Relaxed structures: Im-3m K(100) on P4/nmm SmSF(001)

1 cell of K(100) on 2 of SmSF(001), with [010] along [110]; the film is strained by +3.1% and +3.1% in the plane and −3.7% along its normal. The learned potential PET-MAD placed the film on the substrate, for up to three pairs of terminations. DFT then relaxed up to 6 Å on each side of the interface, with the rest of the substrate held and the rest of the film rigid, and the same atoms of each slab alone.

The interface (F12K5S12Sm12), relaxed in r2SCAN+rVV10:
41
Lattice="3.8662 3.8662 0 -3.8662 3.8662 0 0 0 44.8" pbc="T T F"
S -1.927 3.867 6.982
S 1.939 3.867 6.982
Sm 0.008 1.929 7.912
Sm 0.008 5.796 7.912
F -1.93 1.934 9.417
F -3.859 3.866 9.417
F 0.007 3.866 9.417
F -1.93 5.8 9.417
Sm -1.935 3.866 10.94
Sm 1.931 3.866 10.94
S 0 1.933 11.744
S 0 5.799 11.744
S -1.933 3.866 13.763
S 1.933 3.866 13.763
Sm 0 1.933 14.621
Sm 0 5.799 14.621
F 0 0 16.181
F -1.933 1.933 16.181
F 1.933 1.933 16.181
F 0 3.866 16.181
Sm -1.933 3.866 17.74
Sm 1.933 3.866 17.74
S 0 1.933 18.598
S 0 5.799 18.598
S -1.933 3.866 20.617
S 1.933 3.866 20.617
Sm 0.001 1.934 21.372
Sm -0.001 5.801 21.372
F 0.005 0.005 23.065
F -1.932 1.942 23.071
F -0.004 3.87 23.066
F -1.932 5.799 23.062
Sm -1.932 3.869 24.508
Sm 1.934 3.875 24.464
S 0.017 1.935 25.611
S -0.013 5.801 25.608
K 1.946 2.334 28.134
K -1.903 2.347 30.511
K 1.973 2.363 33.024
K -1.883 2.359 35.476
K 2.004 2.361 38.021

The strained slab of Im-3m K(100) alone (K5), relaxed in r2SCAN+rVV10:
5
Lattice="3.8662 3.8662 0 -3.8662 3.8662 0 0 0 23.04" pbc="T T F"
K 2.014 2.387 6.518
K -1.867 2.384 9.065
K 1.983 2.389 11.525
K -1.872 2.385 13.977
K 2.015 2.387 16.522
